Relaxed surfaces of GaMnFe4 (P-3m1)

Miller indices refer to the conventional cell with roughly a = 4.1 Å, c = 5.1 Å. A slab's termination, or an adsorbate's site, needn't be the most stable one. Unless it was free, the lattice is the bulk crystal's, which may come from another functional.

A (0001) slab (24 Fe, 6 Ga and 6 Mn atoms, net moment 80.9 μB), relaxed in r2SCAN:
36
Lattice="4.1049 0 0 0 7.1099 0 0 0 29.392" pbc="T T F"
Ga 0 7.055 7.293
Fe 0 2.418 8.13
Fe 2.052 5.842 8.087
Fe 2.052 1.11 8.728
Fe 0 4.817 8.881
Mn 2.052 3.522 9.464
Mn 0 0.042 9.735
Fe 0 2.4 10.564
Fe 2.052 5.905 10.582
Fe 2.052 1.17 11.244
Fe 0 4.757 11.286
Ga 2.052 3.548 12.104
Ga 0 0.009 12.235
Fe 0 2.384 13.118
Fe 2.052 5.914 13.122
Fe 2.052 1.178 13.783
Fe 0 4.75 13.789
Mn 0 0.004 14.738
Mn 2.052 3.551 14.653
Fe 0 2.377 15.609
Fe 2.052 5.915 15.603
Fe 2.052 1.171 16.274
Fe 0 4.751 16.27
Ga 2.052 3.546 17.157
Ga 0 0.007 17.288
Fe 0 2.385 18.148
Fe 2.052 5.908 18.106
Fe 2.052 1.154 18.828
Fe 0 4.76 18.81
Mn 2.052 3.513 19.657
Mn 0 0.033 19.928
Fe 2.052 5.848 20.51
Fe 0 2.445 20.664
Fe 2.052 1.137 21.262
Fe 0 4.823 21.305
Ga 2.052 3.61 22.099

A (0001) slab (12 Fe, 3 Ga and 3 Mn atoms, net moment 40.8 μB), relaxed in r2SCAN with the first 6 atoms held:
18
Lattice="4.1049 0 0 -2.0525 3.555 0 0 0 28.4461" pbc="T T F"
Fe 0 2.37 12.177
Fe 2.052 1.185 12.834
Mn 0 0 13.75
Fe 0 2.37 14.666
Fe 2.052 1.185 15.323
Ga 0 0 16.269
Fe 0 2.37 7.24
Fe 2.052 1.185 7.967
Mn 0 0 8.576
Fe 0 2.37 9.634
Fe 2.052 1.185 10.346
Ga 0 0 11.202
Fe 0 2.37 17.205
Fe 2.052 1.185 17.889
Mn 0 0 18.773
Fe 0 2.37 19.817
Fe 2.052 1.185 20.4
Ga 0 0 21.197

A (11-20) slab (24 Fe, 6 Ga and 6 Mn atoms, net moment 83.4 μB), relaxed in r2SCAN:
36
Lattice="5.0373 0 0 0 7.1099 0 0 0 24.5423" pbc="T T F"
Mn 2.519 0 7.003
Ga 0 0 7.144
Fe 1.549 2.394 7.159
Fe 4.034 2.362 7.17
Fe 1.004 4.748 7.17
Fe 3.488 4.716 7.159
Fe 0.94 1.192 9.187
Fe 3.413 1.171 9.17
Ga 0 3.555 9.228
Mn 2.519 3.555 9.197
Fe 1.624 5.939 9.17
Fe 4.097 5.918 9.187
Ga 0 0 11.242
Mn 2.519 0 11.249
Fe 1.597 2.371 11.245
Fe 4.086 2.364 11.248
Fe 0.952 4.746 11.248
Fe 3.44 4.739 11.245
Fe 0.952 1.191 13.295
Fe 3.44 1.184 13.298
Ga 0 3.555 13.3
Mn 2.519 3.555 13.293
Fe 1.597 5.926 13.298
Fe 4.086 5.919 13.295
Ga 0 0 15.315
Mn 2.519 0 15.345
Fe 1.624 2.384 15.372
Fe 4.097 2.363 15.356
Fe 0.94 4.747 15.356
Fe 3.413 4.726 15.372
Fe 1.004 1.193 17.372
Fe 3.488 1.161 17.384
Ga 0 3.555 17.399
Fe 1.549 5.949 17.384
Fe 4.034 5.917 17.372
Mn 2.519 3.555 17.539

A (01-12) slab (20 Fe, 5 Ga and 5 Mn atoms, net moment 69.4 μB), relaxed in r2SCAN:
30
Lattice="4.1049 0 0 0 8.7135 0 0 0 22.6741" pbc="T T F"
Mn 2.052 4.326 7.043
Ga 0 8.704 7.109
Fe 0 5.866 7.227
Fe 2.052 1.378 7.291
Fe 0 2.757 7.349
Fe 2.052 7.233 7.397
Fe 0 4.401 9.158
Fe 2.052 0.017 9.274
Ga 2.052 2.933 9.278
Fe 2.052 5.749 9.31
Mn 0 7.275 9.278
Fe 0 1.387 9.372
Mn 2.052 1.445 11.337
Fe 0 2.957 11.262
Ga 0 5.801 11.337
Fe 2.052 7.289 11.278
Fe 2.052 4.314 11.396
Fe 0 8.646 11.412
Fe 0 1.503 13.302
Fe 2.052 2.872 13.4
Mn 0 4.328 13.396
Fe 2.052 5.854 13.364
Ga 2.052 8.67 13.397
Fe 0 7.202 13.516
Fe 0 0.132 15.325
Fe 2.052 4.37 15.277
Fe 2.052 1.512 15.383
Fe 0 5.737 15.447
Ga 0 2.898 15.565
Mn 2.052 7.277 15.631

A (10-12) slab (20 Fe, 5 Ga and 5 Mn atoms, net moment 70.2 μB), relaxed in r2SCAN:
30
Lattice="4.1049 0 0 0 8.7135 0 0 0 23.7458" pbc="T T F"
Fe 2.052 1.328 7.217
Fe 0 5.51 7.236
Mn 2.052 7.359 7.565
Ga 0 2.945 7.715
Fe 0 0.512 8.34
Fe 2.052 4.806 8.355
Fe 0 6.863 9.165
Fe 2.052 2.507 9.259
Mn 0 4.369 9.805
Ga 2.052 8.71 9.792
Fe 2.052 6.251 10.408
Fe 0 1.902 10.461
Fe 2.052 3.953 11.27
Fe 0 8.306 11.263
Mn 2.052 1.467 11.873
Ga 0 5.824 11.873
Fe 0 3.343 12.483
Fe 2.052 7.695 12.476
Fe 0 1.033 13.285
Fe 2.052 5.397 13.338
Mn 0 7.279 13.941
Ga 2.052 2.938 13.954
Fe 2.052 0.428 14.486
Fe 0 4.786 14.581
Fe 0 2.423 15.406
Fe 2.052 6.842 15.391
Ga 0 8.704 16.031
Mn 2.052 4.29 16.181
Fe 2.052 1.607 16.529
Fe 0 6.138 16.509

A (10-11) slab (16 Fe, 4 Ga and 4 Mn atoms, net moment 56.1 μB), relaxed in r2SCAN with the first 12 atoms held:
24
Lattice="4.1049 0 0 2.0525 6.1654 0 0 0 24.5512" pbc="T T F"
Fe 4.105 4.058 10.045
Fe 4.105 0.073 10.133
Ga 2.052 2.066 10.089
Mn 2.052 4.124 11.541
Fe 4.105 6.092 11.48
Fe 4.105 2.155 11.602
Fe 2.052 2.009 12.949
Ga 4.105 0.016 12.993
Fe 4.105 4.189 13.037
Mn 4.105 2.074 14.445
Fe 2.052 4.042 14.384
Fe 2.052 0.106 14.507
Fe 2.052 2.246 7.233
Ga 4.105 4.064 7.228
Fe 2.052 6.06 7.196
Fe 4.105 1.928 8.525
Mn 2.052 0.017 8.611
Fe 2.052 4.193 8.671
Ga 4.105 4.18 15.88
Fe 2.052 6.095 15.93
Fe 2.052 2.126 15.956
Fe 4.105 2.004 17.263
Fe 2.052 4.071 17.369
Mn 2.052 0.076 17.52

A (01-11) slab (32 Fe, 8 Ga and 8 Mn atoms, net moment 111.5 μB), relaxed in r2SCAN:
48
Lattice="4.1049 0 0 0 12.3308 0 0 0 25.898" pbc="T T F"
Mn 0 2.09 7.1
Fe 2.052 3.578 7.622
Fe 0 9.541 7.74
Fe 2.052 10.933 8.205
Fe 0 4.728 8.284
Ga 2.052 6.212 8.466
Ga 0 12.324 8.607
Fe 2.052 1.456 8.894
Fe 0 7.475 9.06
Fe 2.052 8.797 9.443
Fe 0 2.665 9.591
Mn 2.052 4.158 10.077
Mn 0 10.245 10.058
Fe 2.052 11.704 10.459
Fe 0 5.54 10.558
Fe 2.052 6.788 11.044
Fe 0 0.588 11.081
Ga 2.052 2.047 11.449
Ga 0 8.207 11.544
Fe 0 3.49 11.947
Fe 2.052 9.662 11.881
Fe 2.052 4.74 12.525
Fe 0 10.878 12.509
Mn 2.052 12.323 12.914
Mn 0 6.157 12.984
Fe 0 1.409 13.373
Fe 2.052 7.603 13.389
Fe 2.052 2.659 13.951
Fe 0 8.818 14.017
Ga 0 4.102 14.449
Ga 2.052 10.273 14.354
Fe 2.052 5.561 14.817
Fe 0 11.692 14.854
Fe 2.052 0.61 15.34
Fe 0 6.776 15.439
Mn 0 1.992 15.821
Mn 2.052 8.235 15.84
Fe 2.052 3.484 16.307
Fe 0 9.683 16.455
Fe 2.052 11.006 16.838
Fe 0 4.694 17.004
Ga 2.052 6.156 17.291
Ga 0 12.268 17.432
Fe 2.052 1.421 17.614
Fe 0 7.547 17.693
Fe 2.052 8.939 18.158
Fe 0 2.571 18.276
Mn 2.052 4.06 18.798

A (10-10) slab (12 Fe, 3 Ga and 3 Mn atoms, net moment 42.3 μB), relaxed in r2SCAN with the first 6 atoms held:
18
Lattice="4.1049 0 0 0 5.0373 0 0 0 23.7599" pbc="T T F"
Ga 2.052 0 10.695
Mn 2.052 2.519 10.695
Fe 0 0.946 11.88
Fe 0 3.435 11.88
Fe 2.052 1.603 13.065
Fe 2.052 4.091 13.065
Mn 0 2.45 7.019
Ga 0 4.972 7.3
Fe 2.052 1.054 8.257
Fe 2.052 3.503 8.281
Fe 0 1.589 9.494
Fe 0 4.049 9.56
Ga 0 0.032 14.173
Mn 0 2.543 14.264
Fe 2.052 0.903 15.501
Fe 2.052 3.425 15.522
Fe 0 4.359 16.596
Fe 0 1.836 16.666

A (11-21) slab (48 Fe, 12 Ga and 12 Mn atoms, net moment 167.7 μB), relaxed in r2SCAN:
72
Lattice="6.4981 0 0 1.2813 11.9032 0 0 0 25.6844" pbc="T T F"
Ga 6.469 0.194 7.246
Fe 3.349 3.599 7.634
Fe 7.272 9.618 7.584
Fe 2.427 1.306 7.798
Fe 6.549 7.268 7.785
Mn 5.741 4.819 7.995
Mn 3.241 10.688 7.954
Fe 5.267 2.216 8.387
Fe 2.651 8.172 8.408
Fe 5.721 11.814 8.636
Fe 1.926 5.844 8.666
Ga 1.219 3.42 9.009
Ga 5.152 9.321 8.98
Fe 4.638 6.866 9.373
Fe 0.741 0.976 9.45
Fe 3.849 4.583 9.68
Fe 1.256 10.552 9.657
Mn 3.234 2.145 9.99
Mn 7.145 8.104 9.993
Fe 6.557 5.635 10.309
Fe 3.938 11.579 10.309
Fe 5.765 3.303 10.58
Fe 3.162 9.257 10.552
Ga 5.187 0.85 10.952
Ga 2.604 6.809 10.961
Fe 2.021 4.343 11.308
Fe 5.91 10.289 11.285
Fe 5.124 7.974 11.528
Fe 1.236 2.036 11.562
Mn 4.558 5.532 11.92
Mn 1.935 11.483 11.901
Fe 3.967 3.077 12.24
Fe 1.356 9.027 12.228
Fe 3.168 0.755 12.473
Fe 7.058 6.709 12.474
Ga 3.887 10.197 12.829
Ga 6.501 4.248 12.856
Fe 5.939 1.787 13.212
Fe 3.33 7.736 13.211
Fe 6.421 11.368 13.445
Fe 2.534 5.418 13.456
Mn 1.954 2.962 13.783
Mn 5.83 8.914 13.764
Fe 1.373 0.506 14.122
Fe 5.264 6.471 14.156
Fe 4.478 4.156 14.399
Fe 1.868 10.103 14.377
Ga 3.919 1.692 14.732
Ga 1.286 7.637 14.723
Fe 0.727 5.189 15.132
Fe 4.623 11.142 15.105
Fe 6.449 2.866 15.376
Fe 3.831 8.81 15.375
Mn 5.872 0.397 15.694
Mn 3.243 6.341 15.691
Fe 2.634 3.894 16.027
Fe 6.539 9.862 16.005
Fe 1.867 1.566 16.234
Fe 5.749 7.58 16.311
Ga 5.235 5.124 16.705
Ga 2.67 11.025 16.675
Fe 4.667 2.631 17.048
Fe 1.963 8.601 17.019
Fe 3.839 0.326 17.298
Fe 1.239 6.273 17.276
Mn 0.648 3.758 17.731
Mn 4.647 9.626 17.689
Fe 0.181 1.237 17.887
Fe 3.839 7.177 17.899
Fe 3.116 4.827 18.1
Fe 7.039 10.846 18.05
Ga 2.637 2.348 18.438

A (11-22) slab (28 Fe, 7 Ga and 7 Mn atoms, net moment 97.5 μB), relaxed in r2SCAN:
42
Lattice="6.4981 0 0 0 7.1099 0 0 0 25.8135" pbc="T T F"
Fe 0.732 4.847 7.29
Fe 1.23 2.533 7.601
Mn 1.84 0.054 8.055
Ga 5.161 3.626 8.126
Fe 2.741 4.717 8.671
Fe 5.963 1.255 8.753
Fe 3.245 2.364 9.097
Fe 6.387 5.936 9.166
Mn 0.646 3.594 9.746
Ga 3.917 7.082 9.656
Fe 1.386 1.208 10.288
Fe 4.622 4.73 10.356
Fe 1.893 5.925 10.686
Fe 5.149 2.381 10.758
Mn 5.843 0.017 11.316
Ga 2.606 3.548 11.33
Fe 3.34 1.18 11.903
Fe 0.072 4.755 11.906
Fe 0.584 2.373 12.305
Fe 3.845 5.925 12.33
Ga 1.312 0 12.907
Mn 4.561 3.555 12.907
Fe 5.277 1.185 13.483
Fe 2.04 4.737 13.508
Fe 2.551 2.355 13.908
Fe 5.782 5.93 13.911
Ga 0.018 3.562 14.483
Mn 3.278 7.093 14.497
Fe 0.73 1.185 15.128
Fe 3.973 4.729 15.056
Fe 4.5 2.38 15.458
Fe 1.238 5.901 15.526
Mn 1.978 3.516 16.067
Ga 5.204 0.028 16.158
Fe 2.735 1.174 16.647
Fe 5.877 4.746 16.717
Fe 6.381 2.393 17.142
Fe 3.158 5.855 17.061
Ga 3.961 3.484 17.688
Mn 0.784 7.056 17.758
Fe 1.394 4.577 18.213
Fe 1.891 2.263 18.524

A (10-13) slab (28 Fe, 7 Ga and 7 Mn atoms, net moment 98.6 μB), relaxed in r2SCAN with the first 16 atoms held:
42
Lattice="4.1049 0 0 2.0525 11.7947 0 0 0 24.4895" pbc="T T F"
Mn 4.105 3.227 10.36
Fe 4.105 0.693 10.544
Fe 2.052 10.064 10.963
Ga 2.052 7.517 11.12
Fe 2.052 4.97 11.276
Fe 2.052 2.547 11.695
Mn 2.052 0.013 11.879
Fe 4.105 9.273 12.063
Fe 4.105 6.85 12.481
Ga 4.105 4.303 12.638
Fe 4.105 1.756 12.795
Fe 2.052 11.127 13.213
Mn 2.052 8.593 13.397
Fe 2.052 6.059 13.581
Fe 2.052 3.635 13.999
Ga 2.052 1.088 14.156
Mn 4.105 10.008 7.148
Fe 2.052 0.808 7.253
Fe 4.105 7.407 7.606
Ga 4.105 2.23 8.041
Fe 4.105 4.829 7.973
Fe 2.052 11.51 8.209
Fe 2.052 9.017 8.589
Mn 2.052 6.389 8.749
Fe 2.052 3.86 8.98
Fe 2.052 1.492 9.485
Ga 4.105 10.759 9.6
Fe 4.105 8.254 9.786
Fe 4.105 5.785 10.162
Fe 4.105 10.317 14.362
Fe 4.105 7.857 14.648
Mn 4.105 5.346 14.915
Fe 4.105 2.806 15.094
Fe 4.105 0.383 15.506
Ga 2.052 9.714 15.798
Fe 2.052 7.158 15.943
Fe 2.052 4.668 16.272
Mn 2.052 2.073 16.564
Fe 4.105 11.26 16.576
Fe 4.105 8.671 16.806
Fe 4.105 3.743 17.247
Ga 4.105 6.243 17.235

A (10-14) slab (36 Fe, 9 Ga and 9 Mn atoms, net moment 125.7 μB), relaxed in r2SCAN with the first 19 atoms held:
54
Lattice="4.1049 0 0 0 15.0857 0 0 0 26.1224" pbc="T T F"
Fe 2.052 3.334 11.716
Fe 2.052 10.867 11.688
Mn 2.052 5.874 11.788
Ga 2.052 13.417 11.788
Fe 2.052 0.881 11.888
Fe 2.052 8.414 11.86
Fe 0 7.516 12.875
Fe 0 15.069 12.903
Mn 0 2.523 12.975
Fe 0 5.063 13.047
Ga 0 10.066 12.975
Fe 0 12.616 13.075
Fe 2.052 4.165 14.062
Fe 2.052 11.718 14.09
Fe 2.052 1.712 14.234
Ga 2.052 6.715 14.162
Mn 2.052 14.258 14.162
Fe 2.052 9.265 14.262
Fe 0 0.814 15.249
Fe 2.052 14.439 7.287
Mn 0 1.126 8.089
Fe 0 11.182 8.339
Fe 0 13.684 8.347
Mn 2.052 12.622 9.248
Fe 2.052 2.649 9.401
Ga 2.052 5.131 9.417
Fe 2.052 0.163 9.48
Fe 2.052 10.159 9.452
Fe 2.052 7.651 9.553
Fe 0 6.636 10.523
Mn 0 9.17 10.485
Ga 0 1.669 10.612
Fe 0 4.17 10.567
Fe 0 11.797 10.638
Fe 0 14.283 10.598
Fe 0 8.359 15.277
Mn 0 10.892 15.337
Ga 0 3.378 15.363
Fe 0 5.899 15.433
Fe 0 13.465 15.531
Fe 2.052 4.971 16.465
Mn 2.052 7.546 16.504
Fe 2.052 12.537 16.456
Fe 2.052 2.464 16.567
Ga 2.052 15.081 16.562
Fe 2.052 10.099 16.699
Fe 0 1.569 17.592
Ga 0 11.706 17.62
Fe 0 9.179 17.7
Mn 0 4.21 17.847
Fe 0 6.746 17.8
Fe 2.052 5.661 18.749
Fe 2.052 3.069 18.809
Ga 2.052 8.23 18.828

A (12-32) slab (36 Fe, 9 Ga and 9 Mn atoms, net moment 125.9 μB), relaxed in r2SCAN:
54
Lattice="6.4981 0 0 1.3118 9.5423 0 0 0 23.8641" pbc="T T F"
Mn 0.84 4.789 7.129
Fe 2.755 3.11 7.228
Fe 3.35 7.906 7.216
Fe 4.542 1.421 7.317
Fe 5.08 6.238 7.304
Ga 1.439 9.515 7.293
Fe 0.665 2.192 8.27
Ga 5.179 3.748 8.263
Fe 1.341 6.985 8.336
Mn 5.795 8.5 8.255
Fe 2.486 0.521 8.386
Fe 3.131 5.296 8.416
Fe 5.249 1.064 9.526
Fe 5.933 5.867 9.473
Mn 3.27 2.649 9.551
Fe 1.233 4.201 9.569
Ga 3.94 7.413 9.64
Fe 1.889 8.939 9.675
Fe 3.314 0.045 10.702
Ga 1.296 1.602 10.737
Fe 3.964 4.809 10.7
Fe 5.765 3.145 10.773
Mn 1.953 6.355 10.773
Fe 6.432 7.917 10.764
Fe 2.022 3.765 11.845
Mn 5.842 0.526 11.932
Fe 3.829 2.092 11.94
Ga 6.498 5.298 11.932
Fe 2.669 8.503 11.924
Fe 4.476 6.831 12.019
Fe 6.564 2.678 13.1
Mn 4.545 4.24 13.091
Fe 7.232 7.45 13.091
Ga 5.202 8.993 13.127
Fe 1.872 1.008 13.162
Fe 2.535 5.786 13.164
Fe 4.609 1.656 14.189
Ga 2.558 3.182 14.224
Fe 5.265 6.394 14.295
Mn 3.228 7.946 14.313
Fe 7.747 9.531 14.338
Fe 7.063 4.728 14.392
Fe 3.367 5.299 15.448
Fe 2.7 0.532 15.478
Fe 5.157 3.61 15.528
Mn 0.703 2.095 15.609
Ga 1.32 6.848 15.601
Fe 5.833 8.403 15.595
Fe 1.956 9.174 16.547
Ga 5.06 1.08 16.571
Fe 3.148 2.69 16.649
Fe 1.418 4.357 16.56
Fe 3.743 7.485 16.636
Mn 5.658 5.806 16.735

A (20-21) slab (56 Fe, 14 Ga and 14 Mn atoms, net moment 196.5 μB), relaxed in r2SCAN:
84
Lattice="4.1049 0 0 0 21.3669 0 0 0 26.0133" pbc="T T F"
Mn 0 2.163 7.022
Fe 2.052 6.431 7.427
Fe 0 17.103 7.459
Fe 2.052 0.453 7.78
Fe 0 10.984 7.762
Ga 0 4.724 7.969
Ga 2.052 15.441 8.014
Fe 2.052 9.002 8.21
Fe 0 19.659 8.186
Fe 0 13.541 8.425
Fe 2.052 2.829 8.494
Mn 0 7.176 8.72
Mn 2.052 17.88 8.732
Fe 2.052 11.406 9.004
Fe 0 0.665 9.072
Fe 2.052 5.221 9.416
Fe 0 15.86 9.42
Ga 2.052 20.185 9.72
Ga 0 9.464 9.752
Fe 0 3.048 9.873
Fe 2.052 13.757 9.864
Fe 2.052 7.591 10.203
Fe 0 18.28 10.204
Mn 0 11.893 10.433
Mn 2.052 1.198 10.508
Fe 0 5.472 10.731
Fe 2.052 16.168 10.752
Fe 2.052 10.015 11.095
Fe 0 20.681 11.119
Ga 2.052 3.567 11.334
Ga 0 14.245 11.358
Fe 0 7.794 11.576
Fe 2.052 18.491 11.578
Fe 0 1.668 11.92
Fe 2.052 12.353 11.893
Mn 2.052 5.94 12.155
Mn 0 16.626 12.165
Fe 0 10.228 12.41
Fe 2.052 20.903 12.434
Fe 0 4.067 12.76
Fe 2.052 14.755 12.765
Ga 2.052 8.32 12.995
Ga 0 18.999 13.018
Fe 0 12.564 13.248
Fe 2.052 1.885 13.253
Fe 0 6.416 13.579
Fe 2.052 17.091 13.603
Mn 2.052 10.693 13.848
Mn 0 0.012 13.858
Fe 2.052 4.284 14.093
Fe 0 14.966 14.12
Fe 0 8.827 14.436
Fe 2.052 19.525 14.437
Ga 0 2.385 14.679
Ga 2.052 13.073 14.656
Fe 2.052 6.638 14.894
Fe 0 17.303 14.918
Fe 2.052 0.48 15.283
Fe 0 11.151 15.261
Mn 0 4.754 15.505
Mn 2.052 15.426 15.581
Fe 2.052 9.039 15.81
Fe 0 19.728 15.81
Fe 2.052 2.903 16.14
Fe 0 13.562 16.149
Ga 0 7.133 16.294
Ga 2.052 17.854 16.262
Fe 0 0.731 16.597
Fe 2.052 11.458 16.593
Fe 2.052 5.287 16.941
Fe 0 15.912 17.009
Mn 0 9.438 17.281
Mn 2.052 20.143 17.293
Fe 0 3.123 17.519
Fe 2.052 13.778 17.589
Fe 2.052 7.659 17.827
Fe 0 18.317 17.804
Ga 2.052 1.228 18.044
Ga 0 11.877 17.999
Fe 0 5.499 18.234
Fe 2.052 16.335 18.251
Fe 2.052 10.216 18.554
Fe 0 20.888 18.586
Mn 2.052 3.789 18.992
